Relaxed surfaces of Zn13Te14K2 (P42/nmc)

Miller indices refer to the conventional cell with roughly a = 4.4 Å, c = 87.8 Å. A slab's termination, or an adsorbate's site, needn't be the most stable one. Unless it was free, the lattice is the bulk crystal's, which may come from another functional.

A (001) slab (4 K, 28 Te and 26 Zn atoms), relaxed in r2SCAN+rVV10:
58
Lattice="4.3585 0 0 0 4.3585 0 0 0 100.86" pbc="T T F"
K 0 2.179 7.873
Te 2.179 0 9.058
Zn 0 0 10.616
Te 0 2.179 12.106
Zn 2.179 2.179 13.595
Te 2.179 0 15.091
Zn 0 0 16.584
Te 0 2.179 18.078
Zn 2.179 2.179 19.571
Te 2.179 0 21.064
Zn 0 0 22.558
Te 0 2.179 24.051
Zn 2.179 2.179 25.544
Te 2.179 0 27.038
Zn 0 0 28.531
Te 0 2.179 30.024
Zn 2.179 2.179 31.518
Te 2.179 0 33.011
Zn 0 0 34.504
Te 0 2.179 35.997
Zn 2.179 2.179 37.491
Te 2.179 0 38.984
Zn 0 0 40.477
Te 0 2.179 41.97
Zn 2.179 2.179 43.465
Te 2.179 0 44.954
Zn 0 0 46.443
Te 0 2.179 47.997
K 2.179 0 49.198
K 0 2.179 51.662
Te 2.179 0 52.863
Zn 2.179 2.179 54.417
Te 0 2.179 55.906
Zn 0 0 57.395
Te 2.179 0 58.89
Zn 2.179 2.179 60.383
Te 0 2.179 61.876
Zn 0 0 63.369
Te 2.179 0 64.863
Zn 2.179 2.179 66.356
Te 0 2.179 67.849
Zn 0 0 69.342
Te 2.179 0 70.836
Zn 2.179 2.179 72.329
Te 0 2.179 73.822
Zn 0 0 75.316
Te 2.179 0 76.809
Zn 2.179 2.179 78.302
Te 0 2.179 79.796
Zn 0 0 81.289
Te 2.179 0 82.782
Zn 2.179 2.179 84.276
Te 0 2.179 85.769
Zn 0 0 87.265
Te 2.179 0 88.754
Zn 2.179 2.179 90.244
Te 0 2.179 91.802
K 2.179 0 92.987

A (101) slab (12 K, 84 Te and 78 Zn atoms), relaxed in r2SCAN+rVV10 with the first 64 atoms held:
174
Lattice="4.3585 0 0 0 87.8667 0 0 0 28.6195" pbc="T T F"
K 2.179 66.749 11.996
Te 0 24.021 12.056
Zn 2.179 25.574 12.133
Zn 0 69.508 12.133
Te 2.179 70.997 12.207
Te 0 30.05 12.355
Zn 2.179 31.544 12.43
Zn 0 75.478 12.43
Te 2.179 76.972 12.504
Te 0 36.028 12.652
Zn 2.179 37.523 12.727
Zn 0 81.456 12.727
Te 2.179 82.951 12.801
Te 0 42.006 12.949
Zn 2.179 43.501 13.023
Zn 0 87.434 13.023
Te 2.179 1.062 13.098
Te 0 47.985 13.246
Zn 0 5.546 13.32
Zn 2.179 49.479 13.32
Te 2.179 7.04 13.395
Te 0 53.963 13.543
Zn 0 11.524 13.617
Zn 2.179 55.458 13.617
Te 2.179 13.019 13.692
Te 0 59.939 13.84
Zn 0 17.494 13.914
Zn 2.179 61.428 13.914
Te 2.179 19.047 13.991
K 0 64.186 14.051
K 2.179 22.708 14.173
Te 0 67.846 14.233
Te 2.179 26.955 14.384
Zn 0 28.446 14.458
Zn 2.179 72.379 14.458
Te 0 73.875 14.532
Te 2.179 32.931 14.68
Zn 0 34.425 14.755
Zn 2.179 78.359 14.755
Te 0 79.853 14.829
Te 2.179 38.909 14.977
Zn 0 40.404 15.052
Zn 2.179 84.337 15.052
Te 0 85.832 15.126
Zn 2.179 2.449 15.349
Te 2.179 44.887 15.274
Zn 0 46.382 15.349
Te 0 3.943 15.423
Zn 2.179 8.427 15.645
Te 2.179 50.866 15.571
Zn 0 52.36 15.645
Te 0 9.921 15.72
Zn 2.179 14.407 15.942
Te 2.179 56.844 15.868
Zn 0 58.34 15.942
Te 0 15.897 16.016
K 0 20.144 16.227
Te 2.179 62.873 16.168
K 2.179 66.533 16.349
Te 0 23.805 16.409
Zn 2.179 25.358 16.486
Zn 0 69.292 16.486
Te 2.179 70.78 16.56
Te 0 29.833 16.709
Te 2.179 71.3 7.75
Te 0 30.085 7.93
Te 2.179 77.328 8.008
Te 0 36.123 8.15
Te 2.179 83.304 8.305
Te 0 42.103 8.441
Zn 0 70.058 8.47
Te 2.179 1.417 8.603
Zn 2.179 31.229 8.681
Te 0 48.078 8.736
Zn 0 76.093 8.677
Te 2.179 7.396 8.9
Zn 2.179 37.274 8.928
Te 0 54.04 9.025
Zn 0 82.07 8.971
Te 2.179 19.129 9.069
Te 2.179 13.372 9.197
Zn 2.179 43.257 9.222
Zn 0 0.184 9.267
K 2.179 23.744 9.269
Te 0 60.024 9.321
K 0 64.448 9.361
Zn 2.179 49.233 9.517
Zn 0 6.165 9.564
Zn 0 17.88 9.714
Zn 2.179 55.195 9.799
Zn 0 12.149 9.859
Te 0 67.942 9.876
Te 2.179 27.061 9.996
Zn 2.179 72.527 10.044
Zn 0 28.557 10.102
Zn 2.179 61.119 10.213
Te 0 74.05 10.234
Zn 0 34.69 10.347
Zn 2.179 78.505 10.343
Te 2.179 33.18 10.383
Te 0 80.027 10.529
Zn 0 40.684 10.646
Zn 2.179 84.485 10.639
Te 2.179 39.164 10.681
Te 0 86.005 10.825
Zn 2.179 2.6 10.937
Zn 0 46.664 10.944
Te 2.179 45.143 10.976
Te 0 4.118 11.122
Zn 2.179 8.583 11.233
Zn 0 52.639 11.248
Te 2.179 51.118 11.27
Te 0 10.097 11.419
Zn 2.179 14.588 11.525
Te 2.179 57.086 11.546
K 0 20.42 11.606
Zn 0 58.6 11.572
Te 0 16.113 11.654
Te 2.179 63.182 11.706
Zn 2.179 31.401 16.848
Zn 0 75.192 16.827
Te 2.179 76.722 16.8
Te 0 35.861 16.958
Zn 2.179 37.377 17.143
Zn 0 81.165 17.13
Te 2.179 82.696 17.098
Te 0 41.838 17.251
Te 2.179 0.807 17.395
Zn 2.179 43.351 17.439
Zn 0 87.144 17.428
Te 0 47.817 17.546
Zn 0 5.253 17.726
Te 2.179 6.785 17.692
Zn 2.179 49.331 17.738
Te 0 53.801 17.836
Zn 0 11.227 18.025
Te 2.179 12.77 18.001
Zn 2.179 55.318 18.052
Te 0 59.82 18.127
Zn 0 17.307 18.325
Zn 0 27.824 18.292
Zn 2.179 72.666 18.294
K 0 64.1 18.423
Zn 0 33.82 18.517
Zn 2.179 61.368 18.461
Te 2.179 18.915 18.62
Te 0 67.677 18.608
Zn 2.179 78.599 18.554
K 2.179 22.499 18.759
Zn 0 39.794 18.813
Zn 2.179 84.576 18.851
Te 2.179 26.567 18.972
Zn 2.179 2.686 19.149
Zn 0 45.771 19.106
Te 0 73.833 19.07
Te 2.179 32.584 19.185
Te 0 79.761 19.339
Zn 2.179 8.66 19.448
Zn 0 51.758 19.397
Te 2.179 38.565 19.478
Te 0 85.737 19.636
Zn 0 57.774 19.673
Zn 2.179 14.638 19.755
Te 2.179 44.543 19.771
Te 0 3.848 19.933
Te 2.179 50.527 20.065
Te 0 9.823 20.234
Te 2.179 56.527 20.355
Te 0 15.797 20.538
Te 2.179 62.777 20.607
K 2.179 66.402 20.81
Zn 2.179 24.712 21.021
K 0 19.486 21.277
Te 0 23.362 21.449

A (101) slab (12 K, 84 Te and 78 Zn atoms), relaxed in r2SCAN+rVV10 with the first 64 atoms held:
174
Lattice="4.3585 0 0 0 87.8667 0 0 0 28.4712" pbc="T T F"
Zn 2.179 25.574 11.911
Zn 0 69.508 11.911
Te 2.179 70.997 11.985
Te 0 30.05 12.133
Zn 2.179 31.544 12.207
Zn 0 75.478 12.207
Te 2.179 76.972 12.282
Te 0 36.028 12.43
Zn 2.179 37.523 12.504
Zn 0 81.456 12.504
Te 2.179 82.951 12.579
Te 0 42.006 12.727
Zn 2.179 43.501 12.801
Zn 0 87.434 12.801
Te 2.179 1.062 12.875
Te 0 47.985 13.024
Zn 0 5.546 13.098
Zn 2.179 49.479 13.098
Te 2.179 7.04 13.172
Te 0 53.963 13.321
Zn 0 11.524 13.395
Zn 2.179 55.458 13.395
Te 2.179 13.019 13.469
Te 0 59.939 13.618
Zn 0 17.494 13.692
Zn 2.179 61.428 13.692
Te 2.179 19.047 13.769
K 0 64.186 13.829
K 2.179 22.708 13.95
Te 0 67.846 14.01
Te 2.179 26.955 14.161
Zn 0 28.446 14.235
Zn 2.179 72.379 14.235
Te 0 73.875 14.31
Te 2.179 32.931 14.458
Zn 0 34.425 14.532
Zn 2.179 78.359 14.532
Te 0 79.853 14.607
Te 2.179 38.909 14.755
Zn 0 40.404 14.829
Zn 2.179 84.337 14.829
Te 0 85.832 14.904
Zn 2.179 2.449 15.126
Te 2.179 44.887 15.052
Zn 0 46.382 15.126
Te 0 3.943 15.2
Te 2.179 50.866 15.349
Zn 2.179 8.427 15.423
Zn 0 52.36 15.423
Te 0 9.921 15.497
Te 2.179 56.844 15.646
Zn 2.179 14.407 15.72
Zn 0 58.34 15.72
Te 0 15.897 15.794
Te 2.179 62.873 15.945
K 0 20.144 16.005
K 2.179 66.533 16.127
Te 0 23.805 16.187
Zn 2.179 25.358 16.264
Zn 0 69.292 16.264
Te 2.179 70.78 16.338
Te 0 29.833 16.486
Zn 2.179 31.328 16.561
Zn 0 75.261 16.561
Te 0 30.089 7.701
Te 2.179 77.495 7.735
Te 0 36.122 7.93
Te 2.179 83.321 8.078
Te 0 42.103 8.22
Zn 0 76.296 8.349
Te 2.179 1.418 8.379
Zn 2.179 31.235 8.451
Te 0 48.079 8.516
Te 2.179 7.391 8.678
Zn 2.179 37.274 8.707
Zn 0 82.1 8.733
Te 2.179 19.013 8.766
Te 0 54.045 8.806
K 2.179 23.816 8.91
Zn 0 0.191 9.04
Te 2.179 13.367 8.975
Zn 2.179 43.258 9
Te 0 60.022 9.105
K 0 64.667 9.201
Zn 0 6.166 9.339
Zn 2.179 49.234 9.295
Zn 0 17.794 9.434
Zn 0 12.148 9.635
Zn 2.179 55.199 9.582
Te 0 68.167 9.647
Te 2.179 27.083 9.787
Te 0 74.164 9.814
Zn 0 28.573 9.879
Zn 2.179 61.133 9.982
Zn 0 34.689 10.127
Te 2.179 33.178 10.159
Zn 2.179 78.555 10.166
Te 0 80.05 10.298
Zn 0 40.684 10.425
Zn 2.179 72.906 10.387
Zn 2.179 84.498 10.429
Te 2.179 39.165 10.458
Te 0 86.008 10.598
Zn 2.179 2.606 10.717
Zn 0 46.664 10.723
Te 2.179 45.143 10.754
Te 0 4.115 10.898
Zn 2.179 8.587 11.011
Te 2.179 51.12 11.049
Zn 0 52.639 11.025
Te 0 10.094 11.196
Zn 2.179 14.585 11.306
K 0 20.347 11.309
Te 2.179 57.088 11.331
Zn 0 58.603 11.342
Te 0 16.097 11.439
Te 2.179 63.187 11.488
Te 0 23.901 11.603
K 2.179 66.792 11.721
Te 2.179 76.76 16.554
Te 0 35.854 16.738
Zn 2.179 37.369 16.917
Zn 0 81.163 16.924
Te 2.179 82.689 16.867
Te 0 41.838 17.029
Te 2.179 0.803 17.172
Zn 2.179 43.348 17.215
Zn 0 87.147 17.211
Te 0 47.816 17.324
Zn 0 5.258 17.505
Te 2.179 6.781 17.47
Zn 2.179 49.328 17.514
Te 0 53.802 17.615
Zn 0 11.231 17.804
Te 2.179 12.765 17.777
Zn 2.179 55.317 17.828
Te 0 59.829 17.913
Zn 0 17.303 18.107
Zn 0 27.802 18.053
K 0 64.026 18.217
Zn 0 33.783 18.265
Zn 2.179 61.37 18.269
Zn 2.179 78.61 18.335
Te 2.179 18.903 18.402
Te 0 67.575 18.412
K 2.179 22.467 18.53
Zn 2.179 72.392 18.529
Zn 0 39.79 18.589
Zn 2.179 84.568 18.626
Te 0 73.854 18.713
Te 2.179 26.561 18.752
Zn 2.179 2.685 18.928
Te 2.179 32.54 18.906
Zn 0 45.769 18.884
Te 0 79.767 19.127
Zn 2.179 8.66 19.228
Zn 0 51.756 19.175
Te 2.179 38.562 19.251
Te 0 85.726 19.408
Zn 2.179 14.628 19.542
Te 2.179 44.541 19.547
Zn 0 57.779 19.458
Te 0 3.842 19.709
Te 2.179 50.526 19.841
Zn 0 69.714 19.853
Te 0 9.819 20.009
Te 2.179 56.531 20.13
Te 0 15.788 20.315
Te 2.179 62.809 20.406
Te 2.179 70.777 20.723
Zn 2.179 24.685 20.752
K 2.179 66.373 20.783
K 0 19.479 21.079
Te 0 23.358 21.212

A (101) slab (12 K, 84 Te and 78 Zn atoms), relaxed in r2SCAN+rVV10 with the first 64 atoms held:
174
Lattice="4.3585 0 0 0 87.8667 0 0 0 28.4712" pbc="T T F"
Zn 2.179 25.574 11.911
Zn 0 69.508 11.911
Te 2.179 70.997 11.985
Te 0 30.05 12.133
Zn 2.179 31.544 12.207
Zn 0 75.478 12.207
Te 2.179 76.972 12.282
Te 0 36.028 12.43
Zn 2.179 37.523 12.504
Zn 0 81.456 12.504
Te 2.179 82.951 12.579
Te 0 42.006 12.727
Zn 2.179 43.501 12.801
Zn 0 87.434 12.801
Te 2.179 1.062 12.875
Te 0 47.985 13.024
Zn 0 5.546 13.098
Zn 2.179 49.479 13.098
Te 2.179 7.04 13.172
Te 0 53.963 13.321
Zn 0 11.524 13.395
Zn 2.179 55.458 13.395
Te 2.179 13.019 13.469
Te 0 59.939 13.618
Zn 0 17.494 13.692
Zn 2.179 61.428 13.692
Te 2.179 19.047 13.769
K 0 64.186 13.829
K 2.179 22.708 13.95
Te 0 67.846 14.01
Te 2.179 26.955 14.161
Zn 0 28.446 14.235
Zn 2.179 72.379 14.235
Te 0 73.875 14.31
Te 2.179 32.931 14.458
Zn 0 34.425 14.532
Zn 2.179 78.359 14.532
Te 0 79.853 14.607
Te 2.179 38.909 14.755
Zn 0 40.404 14.829
Zn 2.179 84.337 14.829
Te 0 85.832 14.904
Zn 2.179 2.449 15.126
Te 2.179 44.887 15.052
Zn 0 46.382 15.126
Te 0 3.943 15.2
Te 2.179 50.866 15.349
Zn 2.179 8.427 15.423
Zn 0 52.36 15.423
Te 0 9.921 15.497
Te 2.179 56.844 15.646
Zn 2.179 14.407 15.72
Zn 0 58.34 15.72
Te 0 15.897 15.794
Te 2.179 62.873 15.945
K 0 20.144 16.005
K 2.179 66.533 16.127
Te 0 23.805 16.187
Zn 2.179 25.358 16.264
Zn 0 69.292 16.264
Te 2.179 70.78 16.338
Te 0 29.833 16.486
Zn 2.179 31.328 16.561
Zn 0 75.261 16.561
Te 0 30.092 7.698
Te 2.179 77.495 7.731
Te 0 36.123 7.928
Te 2.179 83.32 8.076
Te 0 42.103 8.219
Zn 0 76.296 8.348
Te 2.179 1.417 8.378
Zn 2.179 31.236 8.449
Te 0 48.079 8.514
Te 2.179 7.392 8.677
Zn 2.179 37.274 8.705
Zn 0 82.099 8.732
Te 2.179 19.01 8.762
Te 0 54.045 8.805
K 2.179 23.821 8.905
Zn 0 0.191 9.039
Te 2.179 13.367 8.973
Zn 2.179 43.257 9
Te 0 60.023 9.102
K 0 64.665 9.2
Zn 0 6.167 9.339
Zn 2.179 49.234 9.295
Zn 0 17.794 9.433
Zn 0 12.149 9.634
Zn 2.179 55.199 9.582
Te 0 68.167 9.647
Te 2.179 27.085 9.785
Te 0 74.164 9.813
Zn 0 28.573 9.876
Zn 2.179 61.133 9.98
Zn 0 34.689 10.126
Te 2.179 33.179 10.159
Zn 2.179 78.554 10.163
Te 0 80.05 10.297
Zn 0 40.683 10.424
Zn 2.179 72.908 10.389
Zn 2.179 84.498 10.428
Te 2.179 39.164 10.457
Te 0 86.008 10.597
Zn 2.179 2.606 10.715
Zn 0 46.664 10.722
Te 2.179 45.143 10.753
Te 0 4.116 10.898
Zn 2.179 8.588 11.011
Te 2.179 51.119 11.048
Zn 0 52.639 11.024
Te 0 10.095 11.195
Zn 2.179 14.586 11.304
K 0 20.35 11.307
Te 2.179 57.089 11.33
Zn 0 58.604 11.341
Te 0 16.097 11.439
Te 2.179 63.187 11.487
Te 0 23.901 11.601
K 2.179 66.788 11.721
Te 2.179 76.76 16.554
Te 0 35.854 16.739
Zn 2.179 37.369 16.918
Zn 0 81.163 16.925
Te 2.179 82.689 16.867
Te 0 41.838 17.029
Te 2.179 0.804 17.172
Zn 2.179 43.349 17.216
Zn 0 87.147 17.212
Te 0 47.816 17.325
Zn 0 5.258 17.507
Te 2.179 6.781 17.471
Zn 2.179 49.328 17.515
Te 0 53.802 17.616
Zn 0 11.233 17.804
Te 2.179 12.768 17.78
Zn 2.179 55.318 17.829
Te 0 59.83 17.913
Zn 0 17.312 18.106
Zn 0 27.807 18.063
K 0 64.026 18.219
Zn 0 33.782 18.264
Zn 2.179 61.37 18.273
Zn 2.179 78.609 18.336
Te 2.179 18.915 18.398
Te 0 67.576 18.412
K 2.179 22.517 18.547
Zn 2.179 72.39 18.532
Zn 0 39.79 18.589
Zn 2.179 84.568 18.626
Te 0 73.853 18.713
Te 2.179 26.553 18.751
Zn 2.179 2.686 18.929
Te 2.179 32.539 18.907
Zn 0 45.769 18.885
Te 0 79.766 19.129
Zn 2.179 8.66 19.228
Zn 0 51.756 19.176
Te 2.179 38.563 19.252
Te 0 85.725 19.41
Zn 2.179 14.642 19.535
Te 2.179 44.541 19.549
Zn 0 57.779 19.457
Te 0 3.842 19.711
Te 2.179 50.526 19.842
Zn 0 69.712 19.856
Te 0 9.818 20.01
Te 2.179 56.532 20.132
Te 0 15.797 20.316
Te 2.179 62.812 20.406
Te 2.179 70.775 20.726
K 2.179 66.367 20.783
Zn 2.179 24.693 20.861
K 0 19.51 21.06
Te 0 23.317 21.238

A (102) slab (12 K, 84 Te and 78 Zn atoms), relaxed in r2SCAN+rVV10 with the first 60 atoms held:
174
Lattice="4.3585 0 0 0 88.1904 0 0 0 28.3735" pbc="T T F"
Zn 2.179 31.536 11.919
Zn 0 11.482 12.117
Zn 2.179 78.61 12.215
Te 2.179 12.971 12.265
Te 2.179 57.066 12.265
Te 0 36.004 12.363
Zn 0 58.557 12.413
Te 0 80.099 12.363
Zn 2.179 37.493 12.511
Zn 0 17.43 12.708
Zn 2.179 84.566 12.807
Te 2.179 18.978 12.862
Te 2.179 63.073 12.862
Te 0 41.96 12.955
Te 0 86.055 12.955
Zn 2.179 43.449 13.102
K 2.179 22.625 13.224
K 2.179 66.72 13.224
Zn 2.179 2.332 13.398
Te 0 3.821 13.546
Te 0 47.916 13.546
Zn 0 69.468 13.497
Te 2.179 26.856 13.644
Te 2.179 70.951 13.644
Zn 2.179 49.405 13.694
Zn 0 28.341 13.792
Zn 2.179 8.288 13.99
Te 0 9.777 14.138
Te 0 53.873 14.138
Zn 0 75.416 14.088
Te 2.179 32.81 14.236
Te 2.179 76.905 14.236
Zn 2.179 55.362 14.286
Zn 0 34.299 14.384
Zn 2.179 14.246 14.582
Te 0 15.731 14.729
Te 0 59.826 14.729
Zn 0 81.372 14.679
Te 2.179 38.766 14.827
Te 2.179 82.862 14.827
Zn 2.179 61.31 14.877
Zn 0 40.255 14.975
K 0 19.963 15.15
K 0 64.058 15.15
Zn 0 87.329 15.271
Te 2.179 0.627 15.419
Te 2.179 44.723 15.419
Te 0 23.61 15.512
Te 0 67.705 15.512
Zn 0 46.212 15.567
Zn 2.179 25.157 15.666
Zn 0 5.095 15.863
Te 2.179 6.584 16.011
Te 2.179 50.679 16.011
Zn 2.179 72.221 15.96
Te 0 29.616 16.108
Te 0 73.711 16.108
Zn 0 52.168 16.159
Zn 2.179 31.105 16.256
Zn 0 11.051 16.454
Te 2.179 13.671 7.772
Te 2.179 19.303 7.876
Te 2.179 57.377 7.857
Te 0 80.762 7.87
Te 0 36.196 7.993
K 2.179 23.69 8.21
Zn 0 12.454 8.353
Zn 0 18.012 8.441
Te 2.179 63.621 8.434
Zn 2.179 79.545 8.437
Te 0 42.284 8.475
K 2.179 67.066 8.542
Te 0 86.639 8.466
Zn 0 58.473 8.672
Zn 2.179 37.296 8.785
Te 0 4.37 9.028
Te 2.179 27.189 9.128
Te 0 48.278 9.065
Te 2.179 71.532 9.099
Zn 2.179 85.389 9.06
Zn 2.179 43.392 9.309
Zn 2.179 3.101 9.638
Te 0 10.225 9.701
Te 0 54.208 9.652
Te 2.179 33.039 9.849
Zn 0 70.302 9.833
Te 2.179 77.33 9.796
Zn 2.179 49.397 9.921
Zn 2.179 55.672 9.892
Zn 0 28.308 9.973
Zn 0 34.51 10.065
Zn 2.179 8.943 10.234
Zn 2.179 14.69 10.223
Zn 2.179 61.876 10.343
Zn 0 76.052 10.333
Zn 0 81.779 10.325
Te 0 16.2 10.365
K 0 20.381 10.525
Te 2.179 39.217 10.544
Te 0 60.341 10.47
Te 2.179 83.265 10.523
Zn 0 40.719 10.582
K 0 64.483 10.781
Te 0 23.963 10.889
Zn 0 87.694 10.876
Te 2.179 1.007 11.121
Te 2.179 45.2 11.15
Te 0 68.087 11.059
Zn 0 46.723 11.156
Zn 2.179 25.573 11.26
Zn 0 5.382 11.437
Zn 2.179 72.507 11.549
Te 2.179 6.911 11.723
Zn 0 52.717 11.695
Te 2.179 51.171 11.779
Te 0 74.031 11.814
Te 0 30.035 11.851
Te 2.179 12.553 16.522
Te 2.179 56.747 16.559
Te 0 79.607 16.594
Te 0 35.676 16.651
Zn 2.179 78.061 16.679
Zn 0 58.271 16.825
Zn 2.179 37.206 16.936
Zn 0 17.015 17.113
Zn 2.179 84.055 17.218
Te 0 85.578 17.224
Te 0 41.581 17.252
Te 2.179 62.69 17.314
Te 2.179 18.625 17.484
Zn 2.179 43.084 17.498
K 2.179 66.295 17.592
Zn 2.179 1.868 17.791
Te 0 3.37 17.829
K 2.179 22.206 17.849
Te 0 47.512 17.85
Te 2.179 70.437 17.904
Te 2.179 26.387 18.009
Zn 2.179 48.999 18.049
Zn 2.179 54.726 18.04
Zn 0 68.902 18.031
Zn 0 33.644 18.139
Zn 0 27.897 18.151
Zn 2.179 8.078 18.309
Zn 2.179 14.279 18.4
Te 0 9.549 18.525
Zn 2.179 60.475 18.54
Zn 0 75.106 18.482
Zn 0 81.381 18.453
Te 0 53.448 18.578
Te 2.179 32.362 18.672
Zn 0 39.487 18.735
Te 2.179 76.57 18.721
Zn 0 87.386 19.065
Te 0 15.399 19.246
Te 2.179 38.218 19.346
Zn 0 45.389 19.313
Te 0 59.245 19.274
Te 2.179 82.5 19.308
Zn 0 5.292 19.589
Zn 2.179 72.304 19.702
K 0 63.712 19.831
Te 2.179 0.304 19.898
Zn 2.179 24.575 19.933
Te 2.179 44.138 19.908
Zn 0 51.233 19.936
Te 0 67.157 19.94
Zn 2.179 30.133 20.021
K 0 18.897 20.164
Te 2.179 6.391 20.38
Te 0 23.285 20.497
Te 2.179 50.016 20.503
Te 0 73.401 20.516
Te 0 28.917 20.601

A (105) slab (12 K, 84 Te and 78 Zn atoms), relaxed in r2SCAN+rVV10 with the first 60 atoms held:
174
Lattice="4.3585 0 0 0 90.4239 0 0 0 27.9594" pbc="T T F"
K 2.179 66.122 11.719
Te 0 22.081 12.01
Te 2.179 31.369 12.071
Te 0 40.608 12.12
Te 2.179 49.847 12.169
Te 0 59.084 12.217
Zn 2.179 23.591 12.385
Zn 0 32.822 12.432
Zn 0 68.803 12.385
Zn 2.179 78.034 12.432
Zn 2.179 6.088 12.529
Zn 2.179 42.061 12.481
Zn 0 51.3 12.529
Zn 0 87.273 12.481
Zn 0 15.319 12.576
Zn 2.179 60.531 12.576
Te 2.179 70.249 12.744
Te 0 79.486 12.792
Te 2.179 88.725 12.841
Te 0 7.54 12.89
Te 2.179 16.828 12.951
K 0 63.211 13.242
Te 0 27.939 13.465
Te 2.179 37.179 13.514
Te 0 46.418 13.562
Te 2.179 55.657 13.611
K 2.179 20.385 13.834
Zn 2.179 29.392 13.825
Zn 0 74.604 13.825
Zn 0 2.658 13.923
Zn 0 38.631 13.874
Zn 2.179 47.87 13.923
Zn 2.179 83.843 13.874
Zn 2.179 11.898 13.972
Zn 0 57.11 13.972
Te 0 66.768 14.125
Te 2.179 76.056 14.186
Te 0 85.295 14.235
Te 2.179 4.11 14.284
Te 0 13.347 14.332
Te 2.179 24.512 14.859
Te 0 33.749 14.907
Te 2.179 42.988 14.956
Te 0 52.227 15.005
Te 2.179 61.515 15.066
Zn 0 25.961 15.219
Zn 2.179 71.173 15.219
Zn 2.179 35.201 15.268
Zn 0 44.44 15.317
Zn 0 80.413 15.268
Zn 2.179 89.652 15.317
Zn 0 8.467 15.366
K 0 17.474 15.357
Zn 2.179 53.679 15.366
Te 0 72.626 15.58
Te 2.179 81.865 15.629
Te 0 0.68 15.677
Te 2.179 9.92 15.726
K 2.179 65.072 15.949
Te 0 21.031 16.24
Te 0 24.193 7.132
Te 2.179 32.325 7.76
Te 0 41.57 7.808
Te 2.179 50.801 7.854
Te 0 60.068 7.879
Te 2.179 17.983 8.107
Zn 2.179 25.048 8.184
Zn 0 16.677 8.442
Te 2.179 71.39 8.351
Te 0 80.734 8.378
Te 2.179 89.995 8.431
Te 0 8.85 8.504
K 0 63.948 8.579
Zn 0 33.273 8.729
Zn 2.179 42.516 8.777
Zn 0 51.747 8.82
Zn 0 70.021 8.84
Zn 2.179 79.43 8.785
Zn 0 88.697 8.827
Zn 2.179 7.554 8.9
K 2.179 21.976 8.903
Zn 2.179 60.857 8.991
Te 0 28.908 9.083
Te 2.179 38.163 9.135
Te 0 47.399 9.183
Te 2.179 56.642 9.211
Zn 2.179 30.324 9.497
Zn 0 39.567 9.547
Zn 2.179 48.8 9.605
Zn 0 57.999 9.739
Te 0 67.704 9.849
Te 2.179 5.178 9.939
Te 0 14.483 9.944
Te 2.179 77.083 9.855
Te 0 86.34 9.888
Zn 0 75.728 10.204
Zn 2.179 85 10.236
Zn 0 3.842 10.294
Zn 2.179 13.146 10.312
Te 2.179 25.636 10.76
Te 0 34.845 10.801
Te 2.179 62.676 10.822
K 0 18.699 10.918
Zn 0 27.135 10.898
Zn 2.179 36.352 10.907
Te 2.179 44.085 10.852
Te 0 53.328 10.886
Zn 2.179 72.062 10.853
Zn 2.179 0.164 11.012
Zn 0 45.59 10.959
Zn 2.179 54.833 11.03
Zn 0 81.335 10.951
Zn 0 9.444 11.083
Te 0 73.531 11.391
Te 2.179 82.794 11.421
Te 0 1.623 11.469
Te 2.179 10.912 11.518
Te 2.179 30.424 16.286
Te 0 39.678 16.332
Te 2.179 48.924 16.377
Te 0 58.226 16.4
Zn 2.179 22.545 16.608
Zn 0 31.877 16.735
Zn 0 67.661 16.697
Zn 2.179 41.128 16.791
Zn 2.179 76.883 16.77
Zn 0 86.115 16.834
Zn 2.179 4.913 16.876
Zn 0 14.284 16.915
Zn 0 50.377 16.853
Te 2.179 69.152 16.914
Te 0 78.395 16.901
Te 2.179 87.63 16.945
Te 0 6.443 16.997
Zn 2.179 59.693 17.038
Zn 2.179 28.19 17.446
Te 2.179 15.872 17.499
Zn 0 37.467 17.515
K 0 62.285 17.537
Zn 2.179 46.716 17.561
Zn 0 56.025 17.577
Te 0 26.853 17.817
Te 2.179 36.136 17.865
Te 0 45.381 17.91
Te 2.179 54.656 17.921
Zn 0 73.689 18.105
Zn 0 1.713 18.241
Zn 2.179 82.906 18.192
Zn 2.179 10.862 18.258
Te 0 65.676 18.435
Te 0 12.307 18.602
K 2.179 19.552 18.629
Te 2.179 75.088 18.565
Te 0 84.316 18.614
Te 2.179 3.128 18.668
Zn 0 24.452 18.798
Zn 2.179 33.775 18.923
Zn 0 43.024 18.975
Zn 2.179 52.311 18.997
Zn 2.179 70.754 18.956
Zn 0 79.962 18.969
Zn 2.179 89.193 19.016
Zn 0 7.97 19.077
Te 2.179 23.176 19.232
Te 0 32.484 19.32
Te 2.179 41.731 19.374
Te 0 51.008 19.416
Te 2.179 60.541 19.461
Te 0 71.711 19.912
Te 2.179 80.914 19.941
Te 0 90.147 19.989
Te 2.179 8.942 20.061
K 0 15.241 20.183
K 2.179 64.051 20.397
